Relaxed structures from a DFT study of interstitial H near the interface of amorphous HfO2 on amorphous SiO2

They can include metastable forms and reference structures, such as a clean host or a free molecule. Learned potentials proposed many of the starting structures, and made any amorphous part.

A periodic cell (HHf40O150Si35, net moment 1 μB), relaxed in r2SCAN:
226
Lattice="11 0 0 0 11 0 0 0 24.3671" pbc="T T T"
O 7.567 1.069 0.078
Hf 8.024 7.373 0.166
Hf 3.252 10.731 0.362
O 0.826 8.642 0.481
O 1.226 3.31 0.558
Hf 4.304 7.539 0.987
O 9.477 2.801 1.073
Hf 10.65 4.677 1.133
Hf 10.767 10.228 1.213
O 1.499 0.286 1.342
O 6.204 7.986 1.266
O 8.705 5.79 1.427
O 9.065 8.728 1.415
Hf 7.244 10.119 1.56
O 3.33 9.226 1.947
O 9.134 0.2 1.999
O 3.944 0.82 1.964
Hf 2.277 2.183 2.129
O 0.59 5.987 2.284
O 4.29 3.255 2.493
O 3.394 6.661 2.535
Hf 5.686 1.813 2.878
O 7.416 2.919 2.85
O 0.209 9.121 2.972
O 5.696 10.631 3.016
O 0.32 1.823 3.121
Hf 9.268 1.889 3.134
Hf 7.861 4.922 3.124
O 1.942 3.9 3.193
O 9.825 4.143 3.222
Hf 1.629 7.639 3.267
O 7.588 9.187 3.336
Hf 9.349 8.274 3.45
Hf 3.844 4.916 3.616
O 5.933 5.395 3.56
Hf 3.635 10.418 3.6
O 2.584 1.092 4.016
O 8.282 6.631 4.226
Hf 0.396 4.995 4.299
O 8.15 0.572 4.375
O 10.882 7.088 4.448
O 2.693 8.76 4.557
O 2.146 6.03 4.697
O 5.469 1.591 4.803
Hf 6.609 10.087 4.894
Hf 1.056 1.853 5.115
O 9.932 2.241 5.234
O 3.896 3.84 5.344
O 4.614 10.158 5.315
O 7.625 4.359 5.361
O 6.112 8.152 5.407
O 9.268 9.027 5.364
Hf 6.513 6.18 5.535
O 4.474 6.251 5.578
O 1.27 3.792 5.699
O 0.253 0.08 5.769
O 10.171 5.236 6.02
Hf 9.149 0.296 6.116
Hf 4.108 8.315 6.162
Hf 9.82 7.234 6.267
Hf 4.422 2.17 6.416
Hf 9.026 3.584 6.555
Hf 2.756 5.128 6.575
O 2.417 1.581 6.697
O 7.258 10.611 6.733
O 7.986 6.688 6.998
O 0.461 7.962 7.147
O 8.335 1.798 7.189
O 2.723 9.654 7.425
Hf 0.766 9.994 7.357
O 3.179 6.959 7.485
O 4.865 0.53 7.59
O 5.902 2.868 7.636
O 9.733 10.274 7.815
O 5.069 8.711 7.915
O 0.003 3.02 7.973
O 3.407 3.649 7.954
O 1.255 5.454 8.01
O 5.778 5.727 8.153
Hf 6.74 0.957 8.267
O 8.773 4.208 8.481
Hf 1.807 2.206 8.552
O 0.819 0.453 8.758
Hf 1.693 7.354 8.805
Hf 7.755 5.999 8.915
Hf 4 10.29 8.983
Hf 10.798 4.596 9.202
O 9.773 6.485 9.177
Hf 5.088 3.998 9.26
Hf 4.901 7.328 9.355
O 3.304 1.219 9.532
O 0.433 8.916 9.532
O 6.082 10.416 9.62
O 8.41 1.12 9.68
O 3.182 8.434 9.709
O 6.945 7.575 9.805
Hf 10.025 10.823 9.772
O 3.753 5.76 9.928
O 5.949 2.176 10.081
O 6.866 4.612 10.22
O 1.368 3.503 10.262
O 1.035 6.237 10.489
Hf 7.957 2.915 10.606
O 9.048 9.244 10.644
Hf 10.405 7.665 10.844
O 9.834 3.677 10.885
O 3.976 3.608 11.028
Hf 7.045 9.323 11.003
O 10.783 0.857 11.224
O 5.13 8.284 11.316
O 3.887 10.539 11.284
Hf 4.205 1.631 11.39
Hf 2.578 5.033 11.443
Hf 0.268 2.587 11.892
O 8.999 6.625 11.877
Si 4.186 9.262 12.223
O 7.35 10.868 12.171
O 2.363 1.856 12.312
O 7.833 2.427 12.47
O 0.333 8.015 12.525
O 5.419 1.523 12.925
O 1.04 4.355 12.895
O 3.491 5.887 12.983
O 7.271 8.201 12.976
Si 6.988 1.161 13.058
O 2.947 8.653 13.062
Si 8.414 7.054 13.294
O 5.224 9.718 13.423
Si 1.881 1.421 13.829
O 0.358 1.919 13.789
O 2.026 10.853 14.021
O 7.713 5.848 14.099
Si 0.066 7.676 14.07
O 9.681 4.173 14.217
Si 6.178 8.647 14.156
Si 0.271 4.616 14.334
Si 4.331 6.023 14.345
O 9.46 7.81 14.284
O 5.379 7.282 14.415
Si 2.342 9.345 14.412
O 0.46 6.194 14.534
O 7.416 0.89 14.596
O 5.084 4.597 14.578
O 2.868 2.166 14.852
O 0.981 8.671 14.947
Si 8.431 4.777 15.083
O 7.054 9.351 15.323
O 3.434 9.3 15.608
O 7.266 3.826 15.721
O 0.821 3.936 15.677
O 3.471 6.279 15.716
Si 7.677 10.822 15.754
Si 5.647 3.925 15.947
O 9.246 10.878 16.198
O 4.996 2.47 16.284
O 9.164 5.542 16.305
Si 3.444 2.013 16.351
O 0.35 1.479 16.741
O 3.107 0.536 16.889
Si 0.948 2.999 16.971
O 6.886 0.257 17.089
Si 3.385 9.969 17.081
O 5.132 4.876 17.181
Si 4.207 6.224 17.166
O 2.534 2.96 17.307
Si 10.061 0.687 17.352
O 5.257 7.434 17.446
Si 8.903 5.792 17.87
O 4.76 9.945 17.863
O 2.377 9.089 17.988
O 9.171 1.855 18.073
O 7.583 6.628 18.083
O 0.145 3.611 18.233
O 3.087 6.46 18.311
Si 6.202 10.43 18.274
O 10.152 6.581 18.493
O 10.453 10.657 18.545
O 8.637 4.37 18.58
Si 6.411 7.558 18.58
O 6.997 9.067 18.64
Si 9.697 3.194 18.82
Si 2.597 7.851 19.023
O 6.094 0.364 19.572
O 1.213 7.543 19.723
Si 10.658 7.245 19.866
O 5.901 7.077 20.047
Si 10.007 10.258 20.054
O 3.634 8.328 20.186
O 9.921 8.655 20.177
O 9.807 3.019 20.421
O 8.55 10.841 20.429
Si 7.16 0.571 20.746
O 7.373 2.143 20.945
O 10.41 6.215 21.096
Si 4.734 7.541 21.078
O 0.071 10.909 21.091
Si 8.592 3.067 21.467
O 7.893 4.485 21.794
O 3.99 6.278 21.757
O 6.497 0.017 22.118
O 5.407 8.572 22.157
O 1.063 7.516 22.535
Si 0.516 0.323 22.583
O 1.104 1.846 22.594
O 5.309 4.216 22.633
Si 10.666 6.624 22.65
O 9.177 2.443 22.845
O 2.703 4.07 22.801
Si 3.974 5.11 22.901
Si 6.816 4.666 23.009
Si 6.109 9.732 23.028
O 1.799 10.264 22.965
O 9.454 7.502 23.2
O 6.832 6.181 23.491
Si 1.665 8.639 23.493
H 7.12 0.875 23.595
Si 2.025 2.796 23.554
O 10.815 5.37 23.673
O 10.451 10.983 23.724
O 7.442 9.3 23.833
O 3.237 8.555 23.88
O 3.104 1.788 24.235
O 7.306 3.662 24.211
Si 8.419 2.48 24.273
O 4.026 5.855 24.33
O 5.223 10.344 24.261

A periodic cell (HHf40O150Si35, charge +1), relaxed in r2SCAN:
226
Lattice="11 0 0 0 11 0 0 0 24.3671" pbc="T T T"
O 3.058 1.728 0.02
Hf 8.07 7.261 0.14
Hf 3.432 10.703 0.447
O 1.18 3.232 0.597
O 0.903 8.52 0.65
Hf 4.393 7.489 1.036
O 9.49 2.757 1.098
Hf 10.62 4.625 1.142
O 8.706 5.635 1.327
O 6.318 7.992 1.259
Hf 10.852 10.13 1.35
O 9.097 8.61 1.483
Hf 7.421 9.99 1.477
O 1.638 0.073 1.673
O 9.211 0.115 2.04
O 3.631 9.259 1.994
O 3.973 0.789 2.142
Hf 2.254 2.204 2.192
O 4.13 3.312 2.446
O 0.453 5.964 2.357
O 3.291 6.694 2.521
O 6.314 0.164 2.614
O 7.374 2.838 2.762
Hf 5.56 1.962 2.972
Hf 7.768 4.847 3.012
O 0.18 9.08 3.117
O 0.309 1.782 3.179
Hf 9.302 1.873 3.153
O 1.826 3.924 3.206
O 9.739 4.105 3.248
Hf 1.494 7.489 3.314
O 5.824 5.385 3.373
O 7.553 9.222 3.384
Hf 3.741 4.964 3.598
Hf 9.294 8.263 3.611
Hf 3.048 10.382 3.572
O 8.131 6.627 3.999
O 2.583 1.28 4.128
O 8.284 0.57 4.401
Hf 0.273 4.94 4.381
O 10.765 6.992 4.579
O 2.477 8.715 4.612
O 2.075 5.995 4.701
Hf 6.543 10.331 4.748
O 4.508 10.187 4.843
O 5.569 1.569 4.87
Hf 1.012 1.915 5.232
O 7.485 4.384 5.207
O 9.916 2.343 5.267
O 3.919 3.878 5.314
Hf 6.495 6.353 5.318
O 6.07 8.318 5.342
O 4.461 6.345 5.479
O 9.278 8.91 5.531
O 0.269 0.083 5.806
O 1.274 3.839 5.763
O 10.068 5.174 6.127
Hf 4.094 8.416 6.098
Hf 9.17 0.259 6.17
Hf 4.388 2.216 6.42
Hf 8.792 3.609 6.487
Hf 9.84 7.18 6.536
Hf 2.773 5.172 6.585
O 7.237 10.614 6.633
O 2.412 1.631 6.752
O 7.831 6.602 6.918
O 8.335 1.773 7.186
O 0.575 7.948 7.18
O 2.809 9.803 7.243
O 3.186 7.018 7.448
Hf 0.833 9.958 7.38
O 4.889 0.531 7.464
O 5.935 2.869 7.609
O 3.436 3.687 7.943
O 5.061 8.745 7.856
O 9.78 10.27 7.853
O 0.022 2.939 8.02
O 1.264 5.439 7.977
Hf 6.744 0.94 8.228
O 5.636 5.722 8.304
O 8.715 4.193 8.449
Hf 1.81 2.204 8.623
O 0.94 0.379 8.822
Hf 7.66 5.996 8.89
O 9.71 6.574 8.866
Hf 1.748 7.279 8.9
Hf 3.998 10.373 8.924
Hf 10.756 4.58 9.113
Hf 5.118 3.928 9.24
Hf 4.834 7.402 9.317
O 3.426 1.318 9.517
O 0.441 8.857 9.541
O 3.141 8.62 9.603
O 6.056 10.435 9.553
O 8.427 1.087 9.651
O 6.896 7.61 9.741
Hf 10.06 10.817 9.798
O 3.394 6.062 9.959
O 5.984 2.167 10.066
O 6.874 4.59 10.213
O 1.365 3.516 10.274
O 0.817 6.133 10.439
Hf 7.99 2.9 10.562
O 9.03 9.255 10.623
O 9.832 3.726 10.831
Hf 10.34 7.624 10.764
O 3.994 3.719 10.976
Hf 7.02 9.342 10.956
O 10.801 0.918 11.206
O 5.074 8.351 11.266
O 3.906 10.637 11.31
Hf 4.221 1.701 11.432
Hf 2.513 5.061 11.463
O 8.883 6.578 11.71
Hf 0.236 2.651 11.905
O 7.309 10.883 12.111
Si 4.173 9.331 12.221
O 2.378 1.959 12.322
O 7.928 2.41 12.429
O 0.323 7.9 12.423
O 5.484 1.606 12.925
O 0.993 4.406 12.915
O 7.22 8.173 12.877
Si 7.043 1.177 13.031
O 3.445 5.889 13.013
O 2.924 8.706 13.033
Si 8.352 7.002 13.16
O 5.223 9.729 13.428
Si 1.887 1.482 13.832
O 0.355 1.948 13.785
O 7.669 5.809 13.995
Si 0.039 7.666 13.988
O 2.075 10.916 13.992
O 9.422 7.758 14.119
Si 6.186 8.632 14.111
O 9.674 4.222 14.256
Si 0.26 4.66 14.376
Si 4.31 6.031 14.364
O 5.372 7.282 14.39
Si 2.305 9.392 14.385
O 7.536 0.852 14.533
O 5.055 4.601 14.593
O 0.466 6.238 14.584
O 0.889 8.756 14.816
O 2.864 2.222 14.866
Si 8.389 4.824 15.068
O 7.129 9.304 15.239
O 3.346 9.29 15.622
O 7.255 3.838 15.699
O 0.808 3.954 15.704
Si 7.737 10.773 15.697
O 3.498 6.313 15.758
Si 5.641 3.934 15.956
O 9.281 10.807 16.23
O 4.994 2.48 16.301
O 9.041 5.679 16.279
Si 3.44 2.031 16.364
O 0.351 1.47 16.732
O 3.099 0.545 16.87
O 6.862 0.216 16.962
Si 0.941 2.991 16.984
Si 3.371 9.98 17.09
O 5.163 4.89 17.197
Si 4.263 6.255 17.195
O 2.524 2.962 17.329
Si 10.087 0.653 17.366
O 5.35 7.438 17.459
Si 8.909 5.806 17.878
O 4.757 9.969 17.859
O 2.397 9.115 18.05
O 9.156 1.807 18.06
O 0.124 3.578 18.245
Si 6.212 10.476 18.216
O 7.681 6.703 18.283
O 3.166 6.507 18.359
O 8.613 4.34 18.485
O 10.232 6.478 18.499
Si 6.442 7.601 18.649
O 10.53 10.671 18.589
O 6.981 9.129 18.692
Si 9.658 3.166 18.787
Si 2.634 7.876 19.08
O 6.221 0.529 19.423
O 1.244 7.536 19.753
Si 10.696 7.199 19.86
O 5.888 7.1 20.093
O 9.924 8.603 20.131
Si 10.051 10.21 20.072
O 3.633 8.335 20.289
O 9.746 3.004 20.391
O 8.621 10.848 20.442
Si 7.184 0.518 20.703
O 7.382 2.044 21.145
O 10.487 6.191 21.121
Si 4.718 7.484 21.146
O 0.106 10.761 21.196
Si 8.607 3.02 21.509
O 3.963 6.189 21.767
O 7.877 4.421 21.856
O 6.408 10.739 21.865
O 5.395 8.375 22.34
O 1.146 1.75 22.643
O 1.119 7.509 22.627
Si 0.556 0.231 22.664
O 5.275 4.132 22.681
Si 10.737 6.589 22.672
O 9.316 2.485 22.875
O 2.696 4.001 22.883
Si 3.961 5.055 22.94
Si 6.158 9.648 22.99
Si 6.789 4.518 23.067
O 1.833 10.214 23.148
O 9.506 7.455 23.206
Si 2.015 2.729 23.618
O 6.836 6.013 23.62
Si 1.722 8.58 23.638
O 10.886 5.341 23.703
O 7.527 9.227 23.765
O 10.494 10.931 23.842
H 8.584 0.307 23.857
O 3.296 8.52 24.004
O 7.237 3.414 24.213
O 5.311 10.351 24.211
O 7.892 0.831 24.323
Si 8.485 2.384 24.258
O 4.039 5.827 24.361

A periodic cell (HHf40O150Si35, charge -1), relaxed in r2SCAN:
226
Lattice="11 0 0 0 11 0 0 0 24.3671" pbc="T T T"
Hf 7.965 7.371 0.208
Hf 3.28 10.741 0.346
O 0.862 8.56 0.513
O 1.19 3.298 0.552
Hf 4.277 7.51 0.952
O 9.43 2.801 1.117
Hf 10.613 4.681 1.149
O 6.158 7.921 1.229
Hf 10.824 10.162 1.237
O 1.493 0.282 1.317
O 9.13 8.664 1.397
O 8.71 5.793 1.48
Hf 7.281 10.271 1.557
O 3.938 0.828 1.95
O 3.338 9.223 1.92
O 9.249 0.11 2.068
Hf 2.271 2.184 2.12
O 0.616 5.954 2.28
O 4.328 3.283 2.452
O 3.404 6.637 2.526
Hf 5.748 1.812 2.839
O 7.393 3.02 3.002
O 0.246 9.12 2.99
O 5.691 10.624 2.991
O 0.313 1.854 3.112
Hf 9.182 1.875 3.093
O 1.974 3.891 3.202
O 9.833 4.159 3.245
Hf 7.885 4.971 3.198
Hf 1.643 7.614 3.255
O 7.587 9.193 3.299
Hf 9.35 8.3 3.428
Hf 3.874 4.895 3.597
O 5.952 5.445 3.626
Hf 3.649 10.418 3.57
O 2.579 1.08 3.999
Hf 0.411 4.984 4.294
O 8.322 6.673 4.318
O 8.111 0.559 4.375
O 10.89 7.079 4.415
O 2.705 8.745 4.539
O 2.154 6.025 4.702
O 5.479 1.534 4.79
Hf 6.598 10.087 4.862
Hf 1.032 1.845 5.069
O 9.906 2.223 5.224
O 3.917 3.836 5.346
O 9.289 9.067 5.347
O 4.6 10.149 5.304
O 7.628 4.396 5.449
O 6.102 8.151 5.415
Hf 6.489 6.182 5.606
O 4.457 6.255 5.611
O 0.244 0.078 5.744
O 1.274 3.774 5.698
O 10.185 5.234 6.028
Hf 9.135 0.291 6.091
Hf 4.097 8.314 6.148
Hf 9.793 7.232 6.21
Hf 4.425 2.132 6.365
Hf 9.051 3.57 6.562
Hf 2.761 5.121 6.563
O 2.416 1.564 6.675
O 7.245 10.6 6.723
O 7.999 6.732 7.036
O 0.431 7.955 7.133
O 8.323 1.792 7.186
Hf 0.745 9.989 7.321
O 2.699 9.624 7.43
O 3.185 6.949 7.504
O 4.844 0.511 7.589
O 5.884 2.84 7.618
O 9.726 10.273 7.803
O 5.056 8.709 7.914
O 0.002 3.016 7.978
O 3.394 3.644 7.955
O 1.253 5.454 8.012
O 5.791 5.717 8.115
Hf 6.729 0.933 8.242
Hf 1.814 2.194 8.514
O 8.778 4.191 8.502
O 0.815 0.441 8.732
Hf 1.676 7.36 8.776
Hf 7.765 5.992 8.917
Hf 3.98 10.276 8.976
Hf 5.086 3.976 9.235
Hf 10.81 4.591 9.21
O 9.772 6.46 9.23
Hf 4.888 7.316 9.339
O 3.289 1.208 9.534
O 0.422 8.917 9.531
O 6.062 10.403 9.614
O 8.407 1.098 9.663
O 3.172 8.417 9.715
O 6.928 7.552 9.812
Hf 10.03 10.804 9.754
O 3.779 5.735 9.93
O 5.946 2.164 10.068
O 6.855 4.601 10.204
O 1.379 3.497 10.263
O 1.058 6.245 10.492
Hf 7.972 2.911 10.552
O 9.045 9.224 10.633
O 9.848 3.659 10.887
Hf 10.424 7.663 10.853
O 3.979 3.593 11.023
Hf 7.038 9.309 10.977
O 10.793 0.838 11.21
O 5.12 8.279 11.322
O 3.868 10.531 11.295
Hf 4.214 1.622 11.374
Hf 2.582 5.022 11.427
Hf 0.282 2.565 11.879
O 9.039 6.609 11.905
O 7.348 10.862 12.131
Si 4.185 9.262 12.233
O 2.38 1.847 12.328
O 7.842 2.428 12.42
O 0.35 8.048 12.536
O 5.432 1.52 12.913
O 1.028 4.345 12.893
Si 7.004 1.162 13.009
O 3.469 5.885 12.987
O 7.283 8.193 12.951
O 2.971 8.659 13.119
Si 8.433 7.063 13.301
O 5.238 9.724 13.422
Si 1.889 1.426 13.842
O 0.36 1.904 13.785
O 7.708 5.871 14.109
Si 0.082 7.693 14.075
Si 6.191 8.638 14.127
O 2.055 10.863 14.076
O 9.665 4.184 14.223
Si 0.257 4.622 14.321
Si 4.316 6.035 14.34
O 9.473 7.83 14.291
O 5.38 7.281 14.388
O 7.479 0.88 14.53
O 0.457 6.2 14.523
Si 2.371 9.355 14.469
O 5.061 4.606 14.587
O 2.852 2.195 14.875
O 1.003 8.667 14.975
Si 8.416 4.789 15.085
O 7.085 9.325 15.285
O 7.25 3.83 15.711
O 0.792 3.947 15.677
O 3.485 6.323 15.726
O 3.447 9.322 15.688
Si 7.66 10.815 15.7
Si 5.636 3.958 15.959
O 9.199 10.865 16.233
O 4.955 2.528 16.336
O 9.131 5.562 16.312
Si 3.408 2.05 16.381
O 0.296 1.497 16.738
O 6.748 0.272 16.939
O 3.089 0.568 16.916
Si 0.891 3.016 16.975
O 5.179 4.953 17.18
Si 4.253 6.301 17.162
Si 3.378 10.008 17.158
O 2.474 2.979 17.333
Si 10.018 0.697 17.362
O 5.301 7.521 17.416
Si 8.886 5.815 17.878
O 4.708 10.033 18.026
O 9.105 1.856 18.073
O 7.63 6.739 18.118
O 2.366 9.121 18.059
O 0.064 3.622 18.224
Si 6.196 10.537 18.243
O 3.158 6.521 18.331
O 10.181 6.528 18.496
O 10.445 10.677 18.545
O 8.56 4.39 18.565
Si 6.431 7.66 18.578
O 7.002 9.179 18.621
Si 9.614 3.207 18.815
Si 2.614 7.872 19.081
O 6.273 0.596 19.435
O 1.23 7.482 19.734
Si 10.67 7.207 19.869
O 5.899 7.168 20.029
O 9.941 8.631 20.131
Si 10.023 10.237 20.05
O 3.616 8.343 20.277
O 9.729 3.029 20.41
O 8.591 10.825 20.479
Si 7.178 0.534 20.759
O 10.388 6.193 21.101
Si 4.734 7.508 21.117
O 0.112 10.865 21.074
O 7.408 2.044 21.218
Si 8.607 3.067 21.557
O 3.991 6.184 21.675
O 7.829 4.447 21.863
O 6.336 10.744 21.858
O 5.41 8.376 22.318
O 0.983 7.556 22.517
Si 0.51 0.282 22.578
O 1.074 1.807 22.601
O 5.246 4.146 22.668
Si 10.599 6.637 22.659
O 2.637 4.043 22.757
O 9.34 2.592 22.918
Si 3.922 5.065 22.87
Si 6.098 9.679 23.023
O 1.779 10.247 22.993
Si 6.756 4.516 23.103
O 9.344 7.477 23.155
Si 1.658 8.614 23.5
Si 1.984 2.781 23.551
O 10.792 5.409 23.7
O 6.831 5.982 23.705
O 10.406 10.901 23.682
H 8.746 0.298 23.762
O 3.232 8.546 23.844
O 7.434 9.297 23.842
O 7.997 0.788 24.195
O 3.083 1.795 24.224
O 7.179 3.36 24.2
O 5.212 10.375 24.205
Si 8.456 2.369 24.27
O 3.932 5.846 24.274

A periodic cell (HHf40O150Si35, charge +1), relaxed in r2SCAN:
226
Lattice="11 0 0 0 11 0 0 0 24.3671" pbc="T T T"
Si 7.813 2.3 0.064
O 7.049 3.72 0.063
Hf 8.051 7.386 0.13
Hf 3.294 10.796 0.221
H 9.936 1.949 0.383
O 0.599 8.859 0.427
O 1.133 3.281 0.567
O 6.889 1.226 0.848
O 9.325 2.6 0.841
Hf 4.319 7.668 0.902
Hf 10.645 4.754 1.141
O 6.25 8.011 1.24
O 1.674 0.216 1.325
O 9.009 8.725 1.423
Hf 10.793 10.447 1.444
O 8.751 5.828 1.457
Hf 7.209 10.054 1.502
O 3.991 0.906 1.872
O 3.412 9.283 1.917
O 8.925 0.167 1.98
Hf 2.206 2.094 2.064
O 0.702 5.919 2.266
O 4.142 3.391 2.515
O 3.467 6.735 2.487
Hf 5.628 1.97 2.696
O 0.107 1.34 2.797
O 7.425 2.984 2.848
O 0.218 9.123 2.988
O 5.831 10.806 2.951
O 9.838 4.088 3.115
Hf 9.218 1.856 3.164
Hf 7.914 4.965 3.197
Hf 1.676 7.653 3.283
O 7.537 9.134 3.333
O 1.478 3.421 3.416
Hf 9.336 8.276 3.427
Hf 3.726 10.473 3.518
O 5.998 5.473 3.614
Hf 4.026 5.101 3.672
O 2.522 1.015 3.914
Hf 0.396 4.964 4.332
O 8.359 6.65 4.296
O 8.195 0.588 4.401
O 10.931 7.091 4.408
O 2.758 8.786 4.518
O 5.371 1.731 4.627
O 2.196 5.972 4.583
Hf 6.681 10.095 4.883
Hf 1.157 1.975 5.053
O 10.035 2.333 5.146
O 4.697 10.192 5.235
O 3.893 3.892 5.312
O 9.302 9.075 5.327
O 7.683 4.398 5.388
O 6.172 8.164 5.466
O 4.499 6.295 5.56
O 0.312 0.161 5.727
Hf 6.567 6.21 5.706
O 1.3 3.889 5.824
O 10.193 5.281 6.007
Hf 9.23 0.303 6.117
Hf 9.88 7.293 6.24
Hf 4.15 8.378 6.159
Hf 4.486 2.229 6.364
O 2.459 1.657 6.631
Hf 9.103 3.606 6.586
Hf 2.785 5.163 6.595
O 7.32 10.633 6.723
O 8.082 6.777 7.043
O 0.512 8.032 7.13
O 8.415 1.816 7.156
Hf 0.857 10.072 7.288
O 2.808 9.736 7.361
O 4.917 0.582 7.542
O 3.19 7.026 7.46
O 5.966 2.909 7.59
O 9.819 10.293 7.793
O 3.462 3.696 7.931
O 5.114 8.763 7.903
O 0.021 3.054 7.983
O 1.283 5.506 8.018
O 5.867 5.781 8.045
Hf 6.794 0.989 8.248
Hf 1.85 2.258 8.531
O 8.813 4.256 8.474
O 0.898 0.485 8.72
Hf 1.707 7.405 8.816
Hf 7.816 6.053 8.951
Hf 4.059 10.351 8.964
Hf 5.139 4.022 9.248
Hf 10.842 4.634 9.222
O 9.826 6.513 9.209
Hf 4.928 7.375 9.338
O 3.356 1.287 9.504
O 0.459 8.944 9.575
O 6.128 10.463 9.601
O 8.461 1.144 9.66
O 3.213 8.495 9.666
O 6.964 7.621 9.794
Hf 10.102 10.827 9.765
O 3.819 5.791 9.915
O 5.991 2.218 10.048
O 6.893 4.652 10.193
O 1.404 3.538 10.261
O 1.089 6.262 10.492
Hf 7.987 2.929 10.599
O 9.085 9.282 10.667
O 9.854 3.726 10.885
Hf 10.419 7.677 10.879
O 4.015 3.649 11.013
Hf 7.074 9.361 11.014
O 10.847 0.917 11.176
O 5.144 8.33 11.281
O 3.923 10.59 11.252
Hf 4.207 1.675 11.406
Hf 2.617 5.075 11.463
Hf 0.282 2.646 11.902
O 8.959 6.642 11.851
Si 4.193 9.301 12.193
O 7.367 10.895 12.185
O 2.381 1.907 12.332
O 7.865 2.445 12.458
O 0.36 7.87 12.562
O 5.447 1.564 12.913
O 1.067 4.374 12.969
O 3.52 5.928 12.995
O 7.263 8.203 12.981
O 2.913 8.701 12.968
Si 7.014 1.192 13.072
Si 8.39 7.033 13.294
O 5.222 9.731 13.404
Si 1.855 1.445 13.835
O 0.338 1.964 13.787
O 1.938 10.868 13.946
O 7.71 5.826 14.117
Si 0.058 7.601 14.117
O 9.677 4.168 14.249
Si 6.178 8.675 14.163
O 9.451 7.764 14.283
Si 2.276 9.362 14.323
Si 0.273 4.573 14.43
Si 4.34 6.047 14.38
O 5.38 7.314 14.449
O 7.447 0.928 14.607
O 5.078 4.612 14.598
O 0.46 6.154 14.667
O 2.822 2.158 14.89
O 0.947 8.675 14.914
Si 8.42 4.757 15.121
O 7.066 9.398 15.308
O 3.376 9.323 15.495
O 7.239 3.813 15.743
O 3.462 6.282 15.741
O 0.728 3.895 15.824
Si 7.703 10.857 15.77
Si 5.619 3.906 15.962
O 9.265 10.898 16.243
O 4.974 2.442 16.265
Si 3.42 2.003 16.383
O 9.148 5.472 16.375
O 3.102 0.521 16.913
O 0.343 1.444 16.863
Si 3.382 9.946 16.979
O 6.936 0.281 17.124
Si 0.926 2.961 17.124
O 5.062 4.811 17.21
Si 4.168 6.179 17.205
Si 10.025 0.687 17.45
O 2.531 2.942 17.366
O 5.254 7.341 17.499
O 4.843 9.826 17.548
Si 8.935 5.762 17.94
O 2.41 9.086 17.934
O 9.142 1.87 18.159
O 7.576 6.535 18.151
Si 6.179 10.351 18.183
O 3.036 6.455 18.337
O 0.186 3.479 18.483
O 10.162 6.651 18.481
Si 6.421 7.504 18.602
O 7.005 9.015 18.579
O 10.36 10.668 18.675
O 8.751 4.395 18.769
Si 9.691 3.128 19.028
Si 2.594 7.884 19.01
O 5.852 0.194 19.507
O 1.195 7.682 19.729
Si 10.654 7.301 19.865
O 5.926 7.096 20.097
O 3.664 8.373 20.146
Si 9.816 10.264 20.15
O 9.846 8.655 20.261
O 8.315 10.792 20.421
O 9.592 2.831 20.638
Si 6.897 0.516 20.674
O 7.067 2.116 20.711
O 10.47 6.212 21.064
Si 4.718 7.559 21.07
O 10.74 10.959 21.299
Si 8.243 2.847 21.534
O 3.914 6.298 21.687
O 7.763 4.324 21.966
O 6.246 0.002 22.062
O 5.365 8.5 22.248
O 1.001 1.996 22.518
Si 10.669 6.643 22.614
O 1.017 7.599 22.558
Si 0.388 0.486 22.665
O 5.178 4.254 22.698
O 2.577 4.187 22.817
O 8.361 1.983 22.934
Si 3.866 5.199 22.881
O 1.664 10.404 22.948
Si 6.102 9.726 23.014
Si 6.677 4.663 23.128
O 9.408 7.48 23.119
Si 1.945 2.874 23.513
Si 1.509 8.787 23.5
O 6.786 6.186 23.551
O 10.832 5.419 23.677
O 7.489 9.355 23.772
O 3.088 8.7 23.881
O 10.485 0.432 23.999
O 3.039 1.843 24.139
O 3.927 5.999 24.276
O 5.234 10.179 24.335
